Relaxed point defects in LaB2O4F (Pbca)

Each is one defect in a periodic cell, named by the atoms that it adds and removes. Nearby atoms may have rearranged, and its site needn't be the most stable one. Unless it was free, the lattice is the bulk crystal's, which may come from another functional.

One interstitial Ag atom (AgB16F8La8O32, net moment 1 μB), relaxed in r2SCAN with the lattice free:
65
Lattice="7.4404 0.0505 -0.1168 7.4947 8.2815 -0.1045 14.6802 0.116 12.4369" pbc="T T T"
La 9.25 5.171 0.199
La 1.83 1.005 0.327
F 4.219 1.242 0.541
F 6.925 5.375 0.633
O 11.706 5.144 0.827
O 6.867 0.953 1.021
O 9.57 3.064 1.53
O 9.168 7.176 1.552
B 12.271 5.602 1.948
B 6.254 1.428 2.109
O 12.548 6.978 2.057
O 5.995 2.806 2.188
B 16.671 7.658 2.691
B 9.449 3.502 2.777
O 9.047 4.823 2.909
O 9.591 0.691 2.953
O 12.606 4.85 3.051
O 5.842 0.683 3.191
B 13.023 3.539 3.221
B 12.902 7.651 3.231
O 16.283 6.966 3.835
O 9.761 2.814 3.942
B 16.022 5.581 3.89
B 9.997 1.433 4.05
O 13.069 3.095 4.463
O 12.79 7.201 4.463
O 15.375 5.06 4.923
O 10.598 0.96 5.138
F 18.059 5.429 5.517
F 7.963 1.291 5.568
La 13.012 1.109 5.832
La 13.041 5.218 5.825
La 16.683 3.348 6.414
F 21.893 7.439 6.444
La 16.815 7.462 6.427
F 11.611 3.185 6.83
O 14.261 3.323 7.123
O 19.318 7.481 7.109
O 16.263 5.452 7.644
O 16.919 1.296 7.804
B 19.976 7.098 8.2
B 13.775 2.929 8.296
O 20.564 5.811 8.258
O 13.427 1.575 8.433
B 16.378 5.105 8.947
B 16.595 0.909 9.031
O 16.562 3.69 9.144
O 23.5 7.937 9.051
O 21.007 3.74 9.313
O 20.214 7.866 9.334
B 20.723 5.079 9.439
B 13.007 0.931 9.588
Ag 18.289 5.868 9.825
O 23.075 5.784 9.922
B 23.058 7.169 10.114
O 16.871 1.623 10.201
B 17.103 3.016 10.209
O 20.368 1.451 10.707
O 20.398 5.506 10.679
O 17.793 3.553 11.231
O 22.665 7.646 11.303
F 25.379 7.428 11.699
F 22.599 3.245 11.845
La 27.786 7.621 12.004
La 20.218 3.41 12.067

One B vacancy (B31F16La16O64, net moment 1 μB), relaxed in r2SCAN:
127
Lattice="7.324 -8.2451 0 -7.324 -8.2451 0 0 -16.4902 -12.6758" pbc="T T T"
La 1.848 -27.844 -12.429
La -5.519 -23.75 -12.368
La 1.843 -19.678 -12.396
La 1.828 -23.861 -12.29
F -0.508 -27.762 -12.08
F 4.189 -23.649 -12.095
F -0.503 -19.493 -12.063
F -3.191 -23.559 -12.016
O -3.129 -27.97 -11.655
O -0.547 -23.916 -11.588
O 6.79 -23.855 -11.582
O -3.124 -19.781 -11.584
O 2.004 -21.781 -11.046
O 1.698 -17.63 -11.032
O 1.721 -26.038 -10.883
O -5.526 -21.562 -10.874
B -1.124 -23.436 -10.487
B -2.523 -19.307 -10.494
B 4.743 -19.289 -10.522
B -1.176 -15.164 -10.501
O -2.263 -26.17 -10.422
O -1.37 -22.056 -10.396
O 5.804 -22.049 -10.426
O -2.247 -17.929 -10.407
B 1.916 -21.333 -9.803
B 1.781 -17.202 -9.785
O 2.268 -24.145 -9.673
O 1.51 -20.012 -9.659
B 1.843 -25.529 -9.626
B -5.659 -21.402 -9.586
O 2.17 -15.872 -9.616
O -1.506 -24.176 -9.387
O 5.011 -20.055 -9.408
O -2.127 -20.046 -9.397
O -1.515 -15.916 -9.397
B -1.916 -25.496 -9.254
B 5.472 -21.354 -9.265
B -1.732 -21.365 -9.238
O -6.663 -20.422 -9.183
B -1.903 -17.243 -9.244
B 2.599 -23.383 -8.578
O 2.273 -22.011 -8.647
O 1.441 -17.9 -8.627
B 1.155 -19.277 -8.546
B 2.574 -15.172 -8.497
O 2.294 -13.792 -8.541
O -5.728 -17.815 -8.435
O -1.654 -21.809 -7.993
O -1.969 -17.683 -7.997
O 5.279 -17.698 -8.018
O -1.697 -13.536 -8.019
O 0.557 -11.949 -7.875
O 0.574 -19.749 -7.445
O 3.178 -15.658 -7.42
O -4.132 -15.548 -7.45
F 3.164 -19.504 -6.964
F 0.562 -15.393 -6.959
F 0.544 -23.587 -6.928
F -4.123 -19.65 -6.871
La -1.803 -15.55 -6.655
La 5.545 -15.593 -6.659
La -1.862 -11.433 -6.671
La -1.766 -19.688 -6.639
La -5.372 -17.432 -6.186
La 1.853 -21.585 -6.037
La 1.888 -17.449 -6.041
La 1.946 -13.373 -5.972
F -0.424 -9.51 -5.902
F -0.445 -17.608 -5.719
F 4.27 -13.578 -5.657
F -3.116 -13.428 -5.685
O -3.044 -17.354 -5.293
O 4.276 -17.358 -5.275
O -0.486 -13.23 -5.317
O -0.477 -21.437 -5.222
O 1.733 -19.428 -4.671
O -5.236 -15.324 -4.683
O 2.088 -15.343 -4.661
O 1.633 -11.217 -4.734
B -2.475 -17.812 -4.181
B -1.059 -13.684 -4.201
B -2.463 -9.578 -4.172
O -2.232 -19.193 -4.072
O -1.334 -15.061 -4.093
B 6.24 -13.688 -4.145
O -2.196 -10.953 -4.092
O -1.301 -6.83 -4.053
B 1.734 -11.627 -3.483
B 1.953 -15.764 -3.413
B -5.566 -11.637 -3.43
B 1.924 -7.515 -3.445
O 1.537 -17.073 -3.265
O -5.221 -12.969 -3.27
O 2.169 -12.942 -3.296
O 1.451 -8.811 -3.297
O -2.101 -17.065 -3.084
O 5.812 -12.959 -3.052
O -1.401 -12.941 -3.09
O -2.079 -8.839 -3.076
B -1.7 -15.744 -2.93
B -1.844 -11.638 -2.931
B 5.426 -11.634 -2.905
B -1.701 -7.512 -2.904
O 2.265 -15.052 -2.258
O -5.935 -10.945 -2.27
O 1.382 -10.94 -2.321
O 2.258 -6.839 -2.264
B 1.149 -17.809 -2.169
B -4.811 -13.709 -2.177
B 2.532 -13.672 -2.18
B 1.11 -9.564 -2.204
O -1.626 -15.303 -1.685
O -1.97 -11.199 -1.689
O 5.332 -11.184 -1.664
O -1.684 -7.074 -1.655
O 3.11 -13.2 -1.076
O -6.761 -9.086 -1.07
O 0.56 -9.135 -1.062
O 3.134 -4.969 -1.105
F 0.524 -13.491 -0.613
F 3.17 -9.353 -0.618
F -4.159 -9.294 -0.649
F 0.505 -5.24 -0.611
La -1.845 -13.303 -0.327
La -1.819 -9.201 -0.307
La 5.528 -9.175 -0.311
La -1.836 -5.057 -0.3
